Relaxed structures from a DFT study of these cases:
- an inhibitor layer of 1,2-ethanedithiol (bound by ethanedithiol → C2H5S2* + ½ H2) on bare Cu(111)
- a full inhibitor layer of 1,2-ethanedithiol (bound by ethanedithiol → C2H5S2* + ½ H2) on bare Cu(111)

They can include metastable forms and reference structures, such as a clean host or a free molecule. Learned potentials proposed many of the starting structures, and made any amorphous part.

A slab (C16Cu108H40S16), relaxed in r2SCAN+rVV10 with the first 54 atoms held:
180
Lattice="13.0813 0 0 -6.5407 11.3288 0 0 0 25" pbc="T T F"
Cu 2.907 0 6
Cu 7.267 0 6
Cu 11.628 0 6
Cu 0.727 1.259 6
Cu 5.087 1.259 6
Cu 9.448 1.259 6
Cu -1.454 2.518 6
Cu 2.907 2.518 6
Cu 7.267 2.518 6
Cu 0.727 3.776 6
Cu 5.087 3.776 6
Cu 9.448 3.776 6
Cu -1.454 5.035 6
Cu 2.907 5.035 6
Cu 7.267 5.035 6
Cu -3.634 6.294 6
Cu 0.727 6.294 6
Cu 5.087 6.294 6
Cu -1.454 7.553 6
Cu 2.907 7.553 6
Cu 7.267 7.553 6
Cu -3.634 8.811 6
Cu 0.727 8.811 6
Cu 5.087 8.811 6
Cu -5.814 10.07 6
Cu -1.453 10.07 6
Cu 2.907 10.07 6
Cu 1.454 0 8.056
Cu 5.814 0 8.056
Cu 10.174 0 8.056
Cu -0.727 1.259 8.056
Cu 3.634 1.259 8.056
Cu 7.994 1.259 8.056
Cu 1.454 2.518 8.056
Cu 5.814 2.518 8.056
Cu 10.174 2.518 8.056
Cu -0.727 3.776 8.056
Cu 3.634 3.776 8.056
Cu 7.994 3.776 8.056
Cu -2.907 5.035 8.056
Cu 1.454 5.035 8.056
Cu 5.814 5.035 8.056
Cu -0.727 6.294 8.056
Cu 3.634 6.294 8.056
Cu 7.994 6.294 8.056
Cu -2.907 7.553 8.056
Cu 1.454 7.553 8.056
Cu 5.814 7.553 8.056
Cu -5.087 8.811 8.056
Cu -0.727 8.811 8.056
Cu 3.634 8.811 8.056
Cu -2.907 10.07 8.056
Cu 1.454 10.07 8.056
Cu 5.814 10.07 8.056
Cu 2.178 1.246 10.079
Cu 10.912 1.241 10.12
Cu 6.536 1.264 10.098
Cu 0 2.491 10.092
Cu 4.363 2.497 10.091
Cu 8.711 2.487 10.087
Cu 2.151 3.768 10.091
Cu 6.541 3.773 10.108
Cu 10.899 3.755 10.118
Cu -0.004 5.039 10.096
Cu 8.73 5.016 10.123
Cu 4.359 5.052 10.085
Cu -2.18 6.268 10.101
Cu 2.169 6.291 10.076
Cu 6.533 6.269 10.089
Cu -0.008 7.544 10.132
Cu 4.343 7.548 10.137
Cu 8.715 7.532 10.126
Cu -2.18 8.808 10.099
Cu 2.18 8.819 10.1
Cu 6.55 8.791 10.127
Cu 4.356 10.045 10.085
Cu -4.355 10.056 10.103
Cu -0.003 10.054 10.096
Cu -2.183 11.321 10.141
Cu 2.162 11.321 10.133
Cu 6.543 11.308 10.124
Cu 7.245 0.026 12.146
Cu 9.485 1.234 12.146
Cu 0.766 1.277 12.139
Cu 2.916 2.549 12.097
Cu 9.474 3.716 12.146
Cu 0.743 3.753 12.128
Cu 5.05 3.804 12.1
Cu 2.902 5.006 12.085
Cu 7.294 5.009 12.147
Cu -1.431 7.528 12.137
Cu -3.634 8.822 12.135
Cu 0.736 8.848 12.142
Cu 5.12 11.273 12.145
Cu 2.93 0.019 12.15
Cu 5.061 1.356 12.181
Cu 11.673 2.419 12.168
Cu 7.209 2.562 12.16
Cu -1.428 5.025 12.155
Cu 0.743 6.22 12.155
Cu 9.471 6.185 12.17
Cu 5.011 6.297 12.181
Cu 2.884 7.544 12.152
Cu 7.263 7.475 12.172
Cu 5.105 8.777 12.153
Cu -1.454 10.006 12.154
Cu 7.286 9.952 12.173
Cu 2.866 10.099 12.164
S 8.635 2.511 13.926
S -2.903 7.482 13.893
S 1.373 7.455 13.937
S 4.269 10.088 13.943
S -5.091 11.256 13.902
S -0.803 11.263 13.91
S -0.789 3.727 13.958
S 6.382 6.141 13.965
H 1.313 2.917 14.857
H 1.172 4.684 15.009
H 10.531 0.875 15.078
C 0.648 3.736 15.14
H 8.569 4.631 15.092
H 6.116 8.261 15.108
H 0.859 10.017 15.141
H 12.189 0.25 15.243
H 3.014 6.156 15.179
H 7.797 7.679 15.199
H 3.399 7.894 15.186
H 7.644 0.446 15.293
C 8.992 3.656 15.341
H -1.328 6.274 15.264
C 2.601 7.159 15.308
C 6.748 7.39 15.296
H -3.464 10.171 15.311
C 0.363 10.972 15.325
C 4.589 11.319 15.299
H 3.224 0.607 15.397
H 10.079 3.733 15.409
C -1.834 7.234 15.389
H -1.086 8.029 15.387
C -4.022 11.105 15.413
H 7.298 3.068 16.545
C 0.124 3.567 16.549
C 8.389 3.073 16.601
H -3.458 6.465 16.581
C 6.443 6.741 16.631
C -2.714 7.265 16.616
C 1.88 7.332 16.628
H -1.188 10.185 16.603
H 3.158 10.416 16.644
C 4.215 10.691 16.625
C -0.431 10.974 16.615
C -4.91 11.122 16.639
H 1.02 0.7 16.652
H -0.444 2.64 16.656
H 5.394 6.445 16.677
H -3.249 8.216 16.686
H 1.412 8.318 16.676
H -5.585 10.263 16.664
H 5.575 0.583 16.765
H 8.729 2.047 16.755
H -0.534 4.395 16.828
H 7.057 5.855 16.796
H 1.097 6.583 16.766
H 4.797 9.792 16.837
H 2.227 2.657 17.245
S 1.464 3.625 17.785
S 10.963 0.524 18.017
S 6.666 7.873 18.043
S 8.809 4.046 18.085
H 3.124 5.951 18.098
S 3.005 7.291 18.056
H -1.006 8.024 18.12
S 0.594 10.622 18.083
H 12.27 0.297 18.244
H 7.663 0.52 18.232
H 10.09 3.642 18.158
S -1.807 6.943 18.162
H 7.996 7.713 18.168
H -3.545 9.909 18.193
S -3.969 11.186 18.199
